Relaxed structures from a DFT study of these cases:
- an O vacancy with added N near the interface of amorphous HfO2 on amorphous In2O3
- an O vacancy near the interface of amorphous HfO2 on amorphous In2O3

They can include metastable forms and reference structures, such as a clean host or a free molecule. Learned potentials proposed many of the starting structures, and made any amorphous part.

A periodic cell (Hf40In52NO157, charge -1), relaxed in r2SCAN:
250
Lattice="11 0 0 0 11 0 0 0 26.2338" pbc="T T T"
O 9.539 7.096 0.183
Hf 7.733 8.1 0.208
O 5.818 9.424 0.271
O 0.045 4.612 0.424
Hf 5.684 5.431 0.355
O 1.174 0.968 0.476
O 3.966 6.396 0.463
In 1.852 5.716 0.559
In 9.929 0.275 0.751
O 7.786 0.884 0.793
O 2.774 3.708 1.007
O 2.723 9.753 1.069
In 4.158 8.292 1.256
In 5.772 0.327 1.415
In 0.823 2.968 1.455
O 3.82 1.265 1.609
O 6.683 7.008 1.577
O 8.674 9.295 1.608
O 9.955 2.125 1.877
In 10.805 8.43 1.914
O 1.619 7.344 2.02
In 7.967 2.904 2.087
O 5.617 4.581 2.143
In 2.106 0.175 2.478
O 6.141 2.02 2.642
In 4.204 3.075 2.703
O 10.995 10.516 2.665
O 1.105 4.855 2.903
O 8.294 4.74 3.105
O 4.396 7.486 3.221
O 5.763 10.179 3.247
O 1.484 2.026 3.345
In 7.643 9.192 3.348
In 6.537 5.977 3.445
In 10.21 5.365 3.612
O 9.983 7.466 3.628
In 2.449 6.473 3.733
In 10.349 1.369 3.878
O 8.321 1.999 4.088
O 3.541 4.548 4.202
O 2.792 10.523 4.418
In 6.468 0.976 4.549
O 7.204 7.612 4.524
O 4.408 2.076 4.622
O 10.474 3.438 4.642
In 1.593 3.694 4.723
In 4.422 9.048 4.689
O 8.009 10.434 4.941
O 2.514 8.028 5.152
O 6.528 5.059 5.399
In 8.432 3.611 5.514
O 1.339 5.706 5.591
In 9.054 7.54 5.613
O 10.731 0.542 5.716
In 4.893 3.795 5.801
O 9.42 5.525 5.792
In 3.41 0.898 6.011
In 1.349 9.613 5.975
O 5.297 10.803 6.102
O 6.742 2.466 6.183
O 4.833 8.008 6.53
O 10.377 8.89 6.506
In 9.091 10.59 6.668
O 1.477 3.228 6.8
In 2.794 6.775 6.927
In 10.977 4.945 7.144
In 6.143 6.385 7.077
O 4.31 5.284 7.225
O 7.723 7.859 7.232
N 1.996 0.175 7.328
O 4.209 2.463 7.386
O 9.587 3.105 7.388
In 0.351 1.592 7.542
In 6.003 1.377 7.761
O 1.864 8.378 7.798
In 5.856 9.344 7.833
O 7.471 10.806 8.083
O 1.808 5.424 8.363
O 10.198 0.005 8.466
In 2.876 3.623 8.52
O 10.293 6.628 8.525
O 7.331 5.152 8.603
In 0.125 8.9 8.706
O 4.758 10.935 8.876
O 5.974 7.642 9.101
In 8.264 7.104 9.158
In 8.655 3.412 9.273
In 2.609 0.16 9.385
O 1.543 2.107 9.456
O 6.606 2.382 9.52
O 10.527 4.152 9.779
O 9.402 8.831 9.85
In 0.684 5.851 9.992
In 8.631 10.806 10.007
In 5.995 4.465 10.111
O 4.009 4.063 10.212
O 1.333 9.788 10.337
O 9.28 1.772 10.637
In 5.555 0.776 10.703
O 6.619 9.965 10.858
In 0.327 2.741 11.11
In 5.62 7.943 11.147
O 3.571 0.812 11.234
O 7.816 4.239 11.244
O 3.485 7.364 11.225
O 7.861 7.234 11.259
O 0.384 7.15 11.531
O 1.599 4.708 11.62
O 5.677 5.829 11.719
In 9.583 8.246 11.943
In 1.948 8.59 11.899
In 3.613 5.355 11.961
O 8.919 10.287 12.136
O 6.577 1.256 12.424
In 8.221 2.562 12.392
O 1.075 1.672 12.826
In 3.165 2.03 12.841
O 10.188 3.64 12.812
In 7.612 5.769 12.77
O 4.345 3.655 13.145
In 0.164 5.477 13.088
In 6.99 10.303 13.121
O 5.762 8.629 13.176
O 0.147 9.017 13.356
O 9.439 6.725 13.489
O 3.079 9.038 13.572
In 10.136 10.787 13.729
O 9.211 1.607 14.012
O 7.158 3.517 14.134
O 3.952 6.067 14.18
O 1.414 4.104 14.352
O 3.675 0.969 14.554
Hf 0.128 2.636 14.572
O 6.654 6.028 14.597
Hf 4.497 8.082 14.738
O 8.768 9.317 14.707
Hf 5.327 4.319 14.81
O 0.788 6.537 14.803
In 2.212 10.451 14.789
O 6.863 0.346 15.1
O 0.466 0.543 15.174
Hf 10.453 8.009 15.232
Hf 7.905 2.239 15.599
O 9.643 3.637 15.631
Hf 2.404 5.529 15.561
O 6.169 8.444 15.835
O 1.188 8.903 15.761
O 3.546 3.859 15.939
O 3.832 9.766 16.081
Hf 4.896 0.623 16.186
O 5.866 2.614 16.231
O 9.204 6.535 16.297
O 3.336 7.209 16.358
Hf 7.118 6.838 16.459
Hf 8.037 10.082 16.501
O 9.102 0.84 16.56
O 0.87 2.446 16.602
O 5.657 5.361 16.72
O 10.03 9.411 16.932
Hf 9.372 4.726 17.284
Hf 0.06 0.774 17.424
O 1.71 5.069 17.393
Hf 2.274 8.561 17.401
O 8.003 3.229 17.468
O 6.232 10.742 17.47
O 3.621 1.178 17.604
Hf 2.536 3.133 17.661
O 7.819 8.384 17.752
O 1.484 10.432 17.933
Hf 6.211 3.989 18.008
O 0.643 7.503 18.093
O 7.625 5.614 18.24
O 4.377 3.425 18.561
O 10.584 4.458 18.785
Hf 9.925 8.633 18.835
O 8.463 10.401 18.818
O 10.054 1.584 19.042
O 1.477 1.698 18.964
Hf 6.558 9.697 19.132
O 3.194 9.083 19.196
Hf 2.916 0.18 19.387
Hf 1.187 5.841 19.36
O 5.832 7.859 19.355
O 3.118 6.313 19.534
O 2.119 3.916 19.644
O 9.042 7.197 19.886
O 4.972 10.772 19.899
O 6.116 4.463 20.075
Hf 0.224 2.947 20.151
Hf 7.138 6.398 20.205
O 10.484 9.928 20.256
Hf 8.94 0.606 20.448
Hf 4.09 3.668 20.538
Hf 4.021 7.682 20.495
O 7.211 1.807 20.604
O 0.485 7.449 20.603
O 3.642 1.712 20.808
O 7.188 10.246 21.058
O 0.274 4.922 21.176
O 1.917 10.764 21.203
O 8.422 5.128 21.272
O 9.584 2.488 21.365
O 5.471 6.65 21.466
Hf 5.64 0.776 21.557
Hf 0.852 9.103 21.723
Hf 9.894 6.532 21.834
Hf 7.452 3.487 21.858
O 1.089 2.481 21.999
O 3.194 4.722 21.973
O 7.795 7.59 21.979
O 2.782 8.085 22.017
O 5.372 2.84 22.153
O 9.33 0.13 22.397
O 10.018 8.528 22.616
O 4.266 10.896 22.707
Hf 2.499 1.081 22.808
Hf 8.052 9.556 22.891
Hf 1.318 4.453 23.024
O 6.446 4.789 23.173
O 0.687 6.482 23.16
Hf 10.237 1.794 23.328
Hf 6.459 6.815 23.353
O 6.791 0.32 23.52
O 8.207 2.754 23.532
Hf 4.431 4.404 23.636
O 6.152 8.84 23.611
O 0.845 0.607 23.831
O 2.987 2.833 23.818
O 1.174 9.058 23.795
O 9.255 6.269 23.854
O 4.534 6.457 23.891
O 10.752 3.677 24.017
Hf 2.623 7.327 23.99
O 2.508 5.233 24.5
Hf 5.052 10.312 24.541
Hf 10.488 7.888 24.67
O 3.202 0.451 24.816
O 8.586 8.991 24.771
O 3.523 8.919 24.941
O 9.403 1.131 25.075
Hf 7.478 1.778 25.165
O 6.888 6.543 25.347
In 9.435 4.832 25.392
O 5.01 3.855 25.499
Hf 1.76 10.185 25.509
O 5.537 1.099 25.614
O 1.285 7.347 25.575
In 3.541 2.225 25.905
O 7.836 3.654 26.209
O 10.891 9.51 26.188

A periodic cell (Hf40In52NO157, charge +4, net moment 1 μB), relaxed in r2SCAN:
250
Lattice="11 0 0 0 11 0 0 0 26.2338" pbc="T T T"
In 1.902 5.516 0.294
Hf 7.787 8.15 0.295
O 5.829 9.526 0.274
Hf 5.706 5.473 0.379
In 9.73 0.205 0.533
O 1.103 0.866 0.542
O 10.863 4.595 0.485
O 3.945 6.402 0.479
O 9.626 7.187 0.508
O 7.705 0.999 0.659
O 2.629 3.607 1.039
In 4.155 8.394 0.969
O 2.331 9.461 1.172
In 5.83 0.38 1.41
O 3.818 1.175 1.591
In 0.681 2.816 1.56
O 6.68 7.059 1.576
In 0.294 8.416 1.589
O 8.631 9.563 1.552
O 9.89 1.773 1.916
In 8.024 2.91 1.999
O 1.418 6.635 2.07
O 5.413 4.794 2.242
In 10.215 5.723 2.317
In 2.181 0.147 2.474
O 6.092 2.2 2.477
In 4.127 3.152 2.623
O 8.387 4.827 2.873
O 0.224 4.161 3.132
O 4.342 7.921 3.055
O 0.318 10.12 3.078
In 6.73 6.037 3.397
In 7.946 9.418 3.449
O 6.045 10.395 3.407
O 1.369 1.801 3.45
In 2.93 6.439 3.492
O 10.38 7.552 3.555
In 10.242 0.986 3.876
O 8.273 2.006 3.968
O 3.168 4.518 4.173
O 7.574 7.681 4.371
In 6.331 1.294 4.455
O 4.391 2.277 4.511
O 2.796 10.434 4.521
In 0.897 8.887 4.692
In 4.564 9.233 4.714
In 1.203 3.61 4.831
O 8.977 10.514 4.867
O 2.503 7.653 5.151
O 6.077 5.512 5.264
In 9.306 7.148 5.442
O 10.502 2.291 5.474
In 8.638 3.361 5.538
In 3.333 1.089 5.836
In 4.771 4.007 5.755
O 0.768 5.434 5.851
O 5.3 0.155 6.085
O 6.715 2.752 6.064
O 8.972 5.275 6.106
O 10.675 8.559 6.336
O 5.047 8.435 6.54
O 1.877 2.421 6.551
In 2.344 6.426 6.921
In 8.936 9.918 6.857
In 6.019 6.629 7.041
O 7.996 7.988 7.089
O 4.17 5.435 7.223
O 4.318 2.559 7.306
O 2.582 9.581 7.257
In 0.11 1.733 7.502
In 10.513 4.971 7.535
In 6.1 1.554 7.646
N 2.547 10.691 7.6
O 9.452 3.04 7.668
O 10.58 10.795 7.864
O 7.459 10.917 8.048
In 5.67 9.588 8.198
O 1.546 4.824 8.272
In 2.938 3.396 8.555
O 7.28 5.235 8.607
O 10.23 6.737 8.647
O 1.831 7.528 8.608
In 0.206 8.802 8.637
O 4.293 0.124 8.924
O 5.981 7.659 9.004
In 8.214 7.195 9.098
O 1.36 2.032 9.365
O 6.496 2.403 9.528
In 8.528 3.493 9.482
O 9.351 9.061 9.655
O 10.399 4.372 9.891
In 0.994 5.971 9.911
In 2.391 0.328 10.019
In 5.902 4.596 10.042
In 8.353 10.869 10.12
O 3.957 4.095 10.203
O 1.203 9.759 10.414
O 6.298 10.038 10.374
O 9.237 1.762 10.629
In 5.4 0.962 10.781
In 0.221 2.877 11.106
In 5.549 8.001 11.107
O 3.437 7.375 11.235
O 7.815 7.369 11.177
O 7.663 4.239 11.319
O 3.501 1.169 11.518
O 0.358 7.132 11.491
O 1.604 4.707 11.595
O 5.649 5.932 11.657
In 9.601 8.276 11.809
In 3.623 5.381 12.014
In 1.896 8.53 11.986
O 8.828 10.23 12.102
O 6.74 1.046 12.31
In 8.149 2.587 12.48
O 0.848 1.571 12.725
In 7.562 5.902 12.714
O 10.123 3.68 12.841
In 0.09 5.51 12.995
O 4.419 3.708 13.138
O 5.75 8.71 13.098
In 2.899 2.343 13.187
O 0.122 9.055 13.284
O 9.392 6.812 13.41
In 7.089 10.249 13.381
In 10.305 10.946 13.423
O 3.083 9.122 13.562
O 9.176 1.587 14.034
O 3.908 6.121 14.141
O 7.118 3.46 14.178
O 1.53 3.916 14.219
Hf 0.032 2.649 14.619
O 6.639 6.034 14.561
O 3.582 1.064 14.665
O 0.718 6.446 14.747
Hf 4.476 8.125 14.718
O 8.746 9.393 14.691
Hf 5.352 4.338 14.835
In 2.195 10.479 14.844
O 0.429 0.567 15.145
O 6.835 0.411 15.163
Hf 10.4 8.054 15.157
Hf 2.385 5.544 15.526
O 9.618 3.683 15.641
Hf 7.888 2.256 15.669
O 1.169 8.85 15.702
O 6.184 8.486 15.752
O 3.538 3.889 15.917
O 3.833 9.778 16.085
Hf 4.882 0.657 16.226
O 5.861 2.649 16.302
O 9.181 6.578 16.259
O 3.319 7.214 16.316
Hf 7.11 6.881 16.436
Hf 8.056 10.116 16.521
O 9.101 0.875 16.606
O 0.844 2.483 16.6
O 5.666 5.405 16.714
O 10.023 9.401 16.906
Hf 9.361 4.788 17.298
Hf 0.058 0.798 17.412
O 1.71 5.097 17.373
Hf 2.254 8.567 17.376
O 8.015 3.279 17.506
O 6.224 10.749 17.49
O 3.638 1.223 17.656
Hf 2.534 3.156 17.653
O 7.79 8.405 17.748
O 1.515 10.46 17.843
Hf 6.211 4.039 18.018
O 0.643 7.521 18.113
O 7.623 5.668 18.246
O 4.36 3.512 18.554
O 10.581 4.497 18.793
Hf 9.913 8.646 18.812
O 8.469 10.4 18.823
O 10.043 1.597 19.043
O 1.461 1.703 18.952
Hf 6.553 9.7 19.133
O 3.134 9.075 19.202
Hf 1.198 5.859 19.348
Hf 2.901 0.185 19.363
O 5.811 7.867 19.356
O 2.098 3.922 19.645
O 3.138 6.282 19.579
O 9.04 7.231 19.91
O 4.946 10.759 19.9
Hf 0.205 2.962 20.117
O 6.122 4.494 20.1
Hf 7.127 6.434 20.212
O 10.512 9.931 20.23
Hf 8.928 0.619 20.43
Hf 4.075 3.721 20.521
Hf 4.016 7.7 20.493
O 7.209 1.836 20.606
O 0.501 7.443 20.631
O 3.659 1.747 20.795
O 7.181 10.268 21.069
O 0.261 4.936 21.197
O 1.925 10.789 21.208
O 8.423 5.162 21.281
O 9.575 2.506 21.364
Hf 5.622 0.819 21.5
O 5.475 6.691 21.492
Hf 0.851 9.125 21.694
Hf 7.445 3.535 21.838
Hf 9.899 6.555 21.81
O 1.087 2.487 21.977
O 3.2 4.761 21.997
O 7.809 7.608 22.022
O 2.796 8.118 22.049
O 5.376 2.887 22.17
O 9.347 0.13 22.377
O 10.032 8.538 22.63
O 4.273 10.948 22.708
Hf 2.509 1.115 22.769
Hf 8.064 9.564 22.884
Hf 1.336 4.46 22.964
O 6.456 4.835 23.219
O 0.705 6.502 23.195
Hf 10.259 1.797 23.26
Hf 6.436 6.873 23.379
O 6.807 0.395 23.521
O 8.289 2.95 23.567
Hf 4.458 4.424 23.628
O 6.153 8.91 23.612
O 0.854 0.606 23.826
O 3.001 2.852 23.811
O 1.173 9.046 23.806
O 9.297 6.261 23.921
O 4.51 6.496 23.908
Hf 2.617 7.363 23.979
O 10.87 3.621 24.056
O 2.497 5.248 24.498
Hf 5.067 10.393 24.501
Hf 10.492 7.853 24.637
O 3.184 0.461 24.825
O 8.592 8.918 24.783
O 9.337 1.17 24.973
O 3.511 8.951 25.046
Hf 7.397 1.835 25.053
In 9.357 4.601 25.169
O 6.876 6.641 25.38
Hf 1.703 10.256 25.433
O 4.937 3.916 25.547
O 5.479 1.174 25.567
O 1.245 7.353 25.66
In 3.547 2.238 25.875
O 10.831 9.55 26.083
O 7.742 3.719 26.201

A periodic cell (Hf40In52NO157, charge +2, net moment 1 μB), relaxed in r2SCAN:
250
Lattice="11 0 0 0 11 0 0 0 26.2338" pbc="T T T"
Hf 7.714 8.143 0.216
Hf 5.6 5.459 0.338
O 5.791 9.506 0.259
In 1.831 5.566 0.384
O 9.521 7.156 0.382
In 9.747 0.213 0.489
O 10.798 4.59 0.517
O 3.864 6.401 0.486
O 1.058 0.792 0.589
O 7.671 0.912 0.622
O 2.559 3.625 1.037
O 2.558 9.493 1.204
In 4.29 8.278 1.265
In 5.76 0.361 1.38
O 8.685 9.503 1.538
O 3.77 1.235 1.586
In 0.646 2.808 1.571
O 6.459 7.22 1.585
In 10.841 8.469 1.821
O 9.82 1.795 1.879
In 7.922 2.936 1.965
O 5.44 4.679 2.149
O 1.127 6.731 2.184
In 10.07 5.646 2.353
In 2.156 0.123 2.473
O 6.095 2.08 2.537
O 8.166 4.925 2.63
In 4.146 3.075 2.674
O 0.245 4.183 3.175
O 0.232 10.121 3.242
O 4.217 7.534 3.267
In 7.782 9.254 3.346
O 5.895 10.273 3.297
O 1.292 1.766 3.421
In 6.485 6.043 3.394
O 9.665 7.541 3.361
In 2.409 6.325 3.815
In 10.082 1.007 3.85
O 8.268 2.217 3.961
O 3.257 4.406 4.129
In 6.46 1.099 4.504
O 7.068 7.746 4.498
O 2.868 10.462 4.455
O 4.473 2.109 4.595
In 4.526 9.052 4.733
In 1.267 3.461 4.809
O 8.48 10.661 4.78
In 1.054 9.37 5.07
O 6.35 5.228 5.344
O 2.413 7.857 5.257
In 9.001 7.288 5.376
O 10.455 2.148 5.535
In 8.611 3.399 5.65
O 9.349 5.311 5.649
O 1.264 5.501 5.622
In 4.834 3.867 5.753
In 3.408 0.956 5.995
O 5.362 10.831 6.095
O 6.823 2.484 6.185
O 10.371 8.75 6.167
O 1.895 2.478 6.569
O 4.721 8.094 6.61
In 8.79 10.058 6.793
In 2.685 6.667 7.024
In 6.087 6.51 7.083
O 7.858 7.99 7.073
O 1.392 10.125 7.109
In 10.772 5.225 7.171
O 4.272 5.31 7.228
O 4.351 2.485 7.356
In 0.125 1.802 7.568
O 9.659 3.394 7.64
N 2.444 10.816 7.56
In 6.105 1.489 7.84
In 5.541 9.522 7.962
O 10.081 0.101 8.137
O 1.606 4.977 8.19
O 7.355 10.778 8.152
In 2.96 3.495 8.503
O 10.259 6.765 8.476
O 7.314 5.315 8.598
O 1.88 7.636 8.645
In 0.28 8.953 8.641
O 4.694 0.17 9.015
O 6.027 7.791 9.032
In 8.267 7.271 9.095
O 1.415 2.125 9.364
In 8.695 3.678 9.48
O 6.645 2.499 9.592
In 2.588 0.334 9.724
O 9.459 9.01 9.678
In 0.96 6.018 9.866
In 8.615 10.941 9.993
O 3.998 4.202 10.146
O 10.481 4.497 10.125
In 5.981 4.575 10.099
O 1.262 9.907 10.389
O 9.325 1.893 10.611
In 5.539 0.965 10.866
O 6.567 10.095 10.885
In 0.325 2.886 11.138
In 5.634 8.09 11.131
O 7.899 7.399 11.181
O 3.533 7.476 11.225
O 7.764 4.346 11.335
O 3.549 1.171 11.387
O 0.422 7.212 11.461
O 1.696 4.795 11.598
O 5.706 5.984 11.652
In 9.664 8.347 11.823
In 1.964 8.636 11.906
In 3.677 5.462 11.993
O 8.992 10.363 12.04
O 6.712 1.294 12.491
In 8.257 2.679 12.475
In 7.6 5.981 12.74
O 0.94 1.634 12.781
O 10.202 3.721 12.898
In 0.162 5.558 12.95
In 2.994 2.312 13.088
O 4.463 3.736 13.114
O 5.835 8.667 13.186
In 7.108 10.324 13.159
O 0.2 9.077 13.299
O 9.456 6.856 13.414
O 3.135 9.11 13.554
In 10.292 10.923 13.552
O 9.235 1.635 14.043
O 3.944 6.13 14.149
O 7.194 3.536 14.22
O 1.594 3.966 14.235
O 3.631 1.054 14.616
Hf 0.117 2.686 14.608
O 6.641 6.079 14.574
O 8.794 9.43 14.616
Hf 4.536 8.13 14.722
Hf 5.387 4.345 14.821
O 0.747 6.451 14.758
In 2.232 10.47 14.81
O 6.866 0.382 15.129
Hf 10.432 8.039 15.138
O 0.489 0.581 15.178
Hf 2.42 5.542 15.521
Hf 7.922 2.235 15.646
O 9.674 3.665 15.672
O 1.191 8.863 15.708
O 6.228 8.492 15.821
O 3.582 3.89 15.932
O 3.857 9.781 16.078
Hf 4.912 0.654 16.195
O 5.886 2.63 16.284
O 9.186 6.556 16.258
O 3.351 7.215 16.336
Hf 7.126 6.86 16.463
Hf 8.044 10.081 16.463
O 9.122 0.83 16.587
O 0.886 2.496 16.612
O 5.691 5.378 16.722
O 10 9.33 16.867
Hf 9.381 4.768 17.296
Hf 0.085 0.811 17.398
O 1.746 5.099 17.381
Hf 2.264 8.557 17.37
O 8.036 3.253 17.503
O 6.243 10.753 17.479
O 3.643 1.198 17.632
Hf 2.566 3.158 17.646
O 7.806 8.384 17.78
O 1.492 10.442 17.872
Hf 6.233 4.005 18.016
O 0.655 7.514 18.131
O 7.635 5.639 18.261
O 4.39 3.467 18.567
O 10.605 4.484 18.793
Hf 9.896 8.635 18.794
O 8.479 10.392 18.806
O 10.059 1.584 19.033
O 1.481 1.698 18.955
Hf 6.561 9.689 19.112
O 3.147 9.059 19.199
Hf 2.908 0.174 19.358
Hf 1.21 5.852 19.357
O 5.819 7.854 19.373
O 2.117 3.913 19.648
O 3.152 6.269 19.604
O 9.064 7.199 19.908
O 4.947 10.732 19.902
Hf 0.221 2.947 20.116
O 6.129 4.475 20.105
Hf 7.136 6.418 20.209
O 10.493 9.898 20.243
Hf 8.931 0.6 20.412
Hf 4.075 3.691 20.527
Hf 4.019 7.698 20.508
O 7.195 1.803 20.598
O 0.524 7.418 20.665
O 3.659 1.72 20.788
O 7.177 10.237 21.052
O 0.267 4.913 21.202
O 1.92 10.758 21.204
O 9.572 2.491 21.339
O 8.418 5.145 21.295
Hf 5.609 0.783 21.516
O 5.473 6.663 21.507
Hf 0.841 9.105 21.721
Hf 7.438 3.502 21.82
Hf 9.904 6.532 21.818
O 1.078 2.467 21.983
O 3.189 4.726 22.012
O 7.799 7.595 22.006
O 2.795 8.084 22.068
O 5.367 2.855 22.17
O 9.322 0.113 22.359
O 10.02 8.514 22.645
O 4.246 10.922 22.721
Hf 2.465 1.06 22.799
Hf 8.049 9.546 22.868
Hf 1.32 4.433 22.994
Hf 10.243 1.773 23.243
O 6.45 4.785 23.227
O 0.665 6.456 23.224
Hf 6.452 6.816 23.37
O 6.776 0.341 23.493
O 8.259 2.875 23.528
Hf 4.443 4.376 23.627
O 6.157 8.85 23.645
O 0.807 0.567 23.802
O 2.978 2.809 23.819
O 1.157 9.006 23.838
O 9.241 6.25 23.905
O 4.532 6.429 23.953
Hf 2.622 7.314 24.004
O 10.827 3.604 24.062
O 2.473 5.21 24.529
Hf 5.016 10.324 24.518
Hf 10.476 7.822 24.671
O 8.591 8.966 24.789
O 3.119 0.406 24.863
O 9.318 1.133 24.944
Hf 7.368 1.774 25.03
O 3.518 8.898 24.991
In 9.318 4.601 25.177
O 6.886 6.572 25.402
O 5.43 1.146 25.539
Hf 1.765 10.088 25.541
O 4.893 3.882 25.553
O 1.258 7.341 25.654
In 3.473 2.221 25.881
O 7.724 3.626 26.13
O 10.859 9.488 26.188

A periodic cell (Hf40In52NO157, charge +4, net moment 1 μB), relaxed in r2SCAN:
250
Lattice="11 0 0 0 11 0 0 0 26.2338" pbc="T T T"
O 7.657 3.655 0.071
O 4.177 6.233 0.34
Hf 5.926 5.206 0.371
In 2.091 5.5 0.409
O 9.62 7.063 0.426
Hf 7.752 8.068 0.351
O 5.775 9.32 0.411
O 10.702 4.452 0.505
O 1.004 0.827 0.621
In 9.717 0.122 0.69
O 7.642 0.878 0.749
O 2.589 3.561 1.066
In 3.975 8.128 1.116
O 2.437 9.563 1.181
In 5.687 0.262 1.49
In 0.625 2.825 1.599
O 7.175 6.563 1.587
O 3.748 1.232 1.678
In 0.423 8.404 1.74
O 8.567 9.429 1.66
O 1.999 6.975 1.965
O 9.862 1.767 2.073
In 7.934 2.639 2.085
In 9.834 5.548 2.112
O 5.43 4.655 2.236
In 2.128 0.189 2.534
O 6.013 2.102 2.604
In 4.051 3.173 2.76
O 0.578 4.564 3.037
O 4.599 7.665 3.089
O 8.407 4.408 3.181
O 0.446 10.039 3.235
O 10.584 7.169 3.283
In 6.169 6.277 3.369
O 1.246 1.86 3.496
In 7.689 9.691 3.517
O 5.678 10.336 3.493
O 8.108 0.859 3.844
In 1.797 6.24 3.867
In 10.208 0.959 4.103
O 3.152 4.553 4.322
O 7.368 7.734 4.407
In 6.171 1.218 4.551
O 4.289 2.232 4.673
In 4.306 8.969 4.656
O 2.882 10.577 4.658
In 1.176 3.557 4.846
O 9.229 9.681 4.862
In 9.506 7.629 4.983
O 6.22 5.34 5.235
O 2.413 7.859 5.185
O 10.147 2.848 5.266
In 8.409 4.068 5.3
In 1.056 9.589 5.278
In 4.737 4.002 5.848
O 0.986 5.598 5.774
O 6.829 2.829 5.868
O 10.928 0.299 6.021
O 8.926 5.97 6.04
In 3.361 1.066 6.163
O 5.534 0.211 6.386
In 6.707 6.977 6.452
O 4.894 8.172 6.503
O 1.751 2.494 6.623
O 10.819 8.524 6.623
In 9.213 10.126 6.931
In 2.646 6.649 7.007
In 10.688 2.03 7.294
O 7.579 8.768 7.266
In 10.563 5.59 7.375
O 4.399 2.479 7.458
O 4.188 5.273 7.496
In 6.603 1.774 7.649
N 2.675 10.527 7.716
O 8.746 1.01 7.804
O 9.566 3.778 7.758
In 5.576 9.719 7.901
O 1.44 10.654 8.208
O 1.476 4.984 8.269
O 7.181 5.973 8.342
In 2.767 3.387 8.46
O 1.995 7.587 8.722
O 3.567 10.525 8.718
In 0.334 8.799 8.845
O 10.116 6.995 8.863
In 8.075 7.767 9.14
O 6.678 3.19 9.243
O 9.381 9.651 9.156
O 6.345 0.404 9.254
In 5.559 5.074 9.265
O 1.24 2.145 9.393
O 5.947 8.442 9.434
In 8.641 4.014 9.638
In 8.366 0.325 10.033
In 1.143 6.019 10.018
O 4.101 3.798 10.138
In 2.057 0.426 10.334
O 10.412 4.76 10.46
O 9.311 2.086 10.646
In 5.411 1.986 10.66
O 0.977 9.744 10.784
In 0.276 2.978 11.105
O 7.866 7.599 11.205
In 5.164 8.029 11.223
O 5.597 5.962 11.267
O 3.224 7.19 11.314
O 3.656 1.167 11.408
O 7.73 4.371 11.505
O 0.315 7.151 11.547
O 1.731 4.667 11.656
O 6.87 1.117 11.933
In 3.746 5.177 11.995
In 9.607 8.291 12.002
O 8.876 10.294 11.955
In 1.823 8.441 12.192
O 1.022 1.348 12.35
In 8.245 2.686 12.544
In 7.428 6.064 12.611
In 10.957 5.467 12.87
O 10.27 3.538 12.998
In 10.482 0.027 13.145
O 4.559 3.517 13.081
O 5.761 8.761 13.076
In 2.961 2.182 13.181
In 7.13 10.353 13.253
O 0.071 9.044 13.423
O 9.33 6.753 13.459
O 3.13 9.014 13.639
O 9.192 1.47 14.018
O 3.921 5.955 14.109
O 7.141 3.361 14.279
O 1.653 3.632 14.256
O 6.532 6.023 14.484
O 3.641 0.91 14.661
Hf 0.042 2.566 14.719
O 0.713 6.304 14.662
O 8.663 9.197 14.679
Hf 5.367 4.24 14.847
Hf 4.507 7.986 14.78
In 2.212 10.362 14.95
O 0.501 0.525 14.989
O 6.833 0.322 15.107
Hf 10.38 7.959 15.186
Hf 2.363 5.399 15.48
Hf 7.901 2.129 15.719
O 9.627 3.548 15.736
O 1.182 8.706 15.742
O 6.18 8.385 15.792
O 3.589 3.797 15.95
O 3.843 9.639 16.16
Hf 4.891 0.554 16.263
O 9.187 6.435 16.276
O 3.313 7.07 16.289
O 5.877 2.503 16.365
Hf 7.146 6.777 16.43
Hf 8.053 9.969 16.47
O 9.128 0.734 16.608
O 0.835 2.326 16.686
O 5.739 5.278 16.691
O 10.005 9.264 16.906
O 1.675 4.969 17.339
Hf 9.348 4.673 17.371
Hf 2.268 8.422 17.414
Hf 0.031 0.683 17.512
O 6.267 10.658 17.48
O 8.017 3.145 17.576
O 3.616 1.109 17.671
Hf 2.535 3.059 17.683
O 7.787 8.294 17.746
O 1.497 10.333 17.863
Hf 6.214 3.917 18.046
O 0.631 7.404 18.142
O 7.615 5.565 18.271
O 4.361 3.397 18.585
O 10.577 4.385 18.848
Hf 9.906 8.541 18.847
O 8.488 10.28 18.87
O 1.46 1.584 19.024
O 10.033 1.492 19.11
Hf 6.565 9.613 19.148
O 3.148 8.991 19.217
Hf 2.898 0.077 19.406
Hf 1.179 5.754 19.38
O 5.816 7.79 19.384
O 3.108 6.238 19.53
O 2.102 3.828 19.655
O 9.022 7.139 19.937
O 4.963 10.672 19.926
O 6.129 4.363 20.128
Hf 0.21 2.853 20.188
Hf 7.117 6.327 20.24
O 10.516 9.825 20.269
Hf 8.919 0.498 20.501
Hf 4.003 7.604 20.512
Hf 4.087 3.585 20.561
O 7.209 1.722 20.676
O 0.481 7.329 20.663
O 3.658 1.623 20.846
O 7.184 10.159 21.115
O 0.265 4.816 21.239
O 8.417 5.047 21.302
O 1.924 10.671 21.256
O 9.566 2.389 21.445
O 5.455 6.566 21.473
Hf 5.623 0.693 21.568
Hf 0.83 9.011 21.747
Hf 7.44 3.429 21.892
Hf 9.889 6.441 21.856
O 1.084 2.365 22.02
O 3.183 4.631 22.002
O 7.78 7.493 22.055
O 2.763 8.025 22.055
O 5.374 2.78 22.212
O 9.343 0.005 22.443
O 10.008 8.408 22.671
Hf 2.503 1.001 22.82
O 4.271 10.839 22.785
Hf 8.069 9.433 22.942
Hf 1.336 4.341 23.024
O 0.702 6.384 23.227
Hf 10.244 1.667 23.345
O 6.444 4.747 23.254
Hf 6.377 6.784 23.396
O 6.803 0.306 23.586
O 8.259 2.866 23.668
Hf 4.437 4.327 23.656
O 6.146 8.824 23.652
O 2.975 2.754 23.839
O 4.451 6.406 23.816
O 0.837 0.5 23.881
O 9.291 6.127 23.93
O 1.127 8.941 23.868
Hf 2.586 7.257 23.998
O 10.864 3.493 24.095
O 2.505 5.134 24.545
Hf 5.009 10.224 24.6
Hf 10.472 7.703 24.733
O 8.603 8.823 24.847
O 3.15 0.383 24.889
O 9.307 1.065 25.08
Hf 7.348 1.675 25.107
In 9.282 4.442 25.132
O 3.466 8.846 25.059
O 6.822 6.599 25.379
O 4.989 3.717 25.521
Hf 1.67 10.17 25.482
O 5.443 0.985 25.668
O 1.262 7.215 25.693
In 3.523 2.167 25.928
O 10.841 9.447 26.228
